Relaxed surfaces of GaRhSe3 (R3m)

Miller indices refer to the conventional cell with roughly a = 3.7 Å, c = 27.3 Å. A slab's termination, or an adsorbate's site, needn't be the most stable one. Unless it was free, the lattice is the bulk crystal's, which may come from another functional.

A (0001) slab (2 Ga, 2 Rh and 6 Se atoms), relaxed in r2SCAN+rVV10 with the first 4 atoms held:
10
Lattice="3.7788 0 0 -1.8894 3.2725 0 0 0 29.0556" pbc="T T F"
Rh 1.889 1.091 11.796
Se 0 0 13.069
Se 0 2.182 15.986
Ga 1.889 1.091 17.08
Se 0 0 7.154
Ga 0 2.182 8.276
Se 0 2.182 10.635
Se 1.889 1.091 19.44
Rh 0 0 20.589
Se 0 2.182 21.875

A (0 1 -1 11) slab (6 Ga, 6 Rh and 18 Se atoms), relaxed in r2SCAN+rVV10 with the first 18 atoms held:
30
Lattice="3.7788 0 0 1.8894 14.8898 0 0 0 30.72" pbc="T T F"
Rh 3.779 0.987 12.189
Se 1.889 13.432 12.545
Ga 3.779 9.391 12.573
Se 3.779 6.985 12.983
Se 1.889 0.862 13.862
Rh 3.779 13.24 14.127
Ga 1.889 6.753 14.51
Se 3.779 10.794 14.483
Se 1.889 4.348 14.921
Se 1.889 13.115 15.799
Rh 1.889 10.603 16.065
Ga 3.779 4.116 16.448
Se 1.889 8.157 16.421
Se 3.779 1.71 16.858
Se 3.779 10.478 17.737
Rh 3.779 7.965 18.002
Ga 1.889 1.479 18.385
Se 3.779 5.52 18.358
Se 3.779 0.408 7.246
Ga 1.889 0.187 8.609
Se 3.779 12.482 9.081
Ga 1.889 12.147 10.496
Se 1.889 1.39 10.689
Se 1.889 9.709 11.068
Se 1.889 7.863 19.67
Rh 1.889 5.366 19.935
Se 1.889 2.795 20.394
Se 3.779 5.421 21.559
Rh 3.779 3.059 21.994
Se 1.889 3.284 23.516

A (1 0 -1 10) slab (6 Ga, 6 Rh and 18 Se atoms), relaxed in r2SCAN+rVV10 with the first 14 atoms held:
30
Lattice="3.7788 0 0 0 14.0256 0 0 0 27.1564" pbc="T T F"
Se 0 8.806 11.284
Ga 1.889 1.543 11.593
Rh 1.889 7.157 11.589
Se 0 0.007 11.758
Se 0 5.578 11.806
Se 1.889 11.351 13.341
Rh 0 9.702 13.646
Ga 0 4.088 13.65
Se 1.889 2.552 13.815
Se 1.889 8.124 13.863
Se 0 13.896 15.398
Ga 1.889 6.633 15.707
Rh 1.889 12.247 15.703
Se 0 5.098 15.872
Se 0 3.695 7.202
Se 0 0.495 7.739
Rh 1.889 2.07 7.675
Se 1.889 6.298 9.222
Se 1.889 11.442 9.542
Ga 0 12.862 9.499
Rh 0 4.629 9.558
Se 1.889 3.095 9.768
Se 0 10.662 15.953
Se 1.889 2.266 17.348
Rh 0 0.762 17.611
Se 1.889 7.665 17.92
Ga 0 9.226 17.855
Se 1.889 13.226 18.075
Se 0 10.176 20.056
Ga 1.889 11.85 20.116
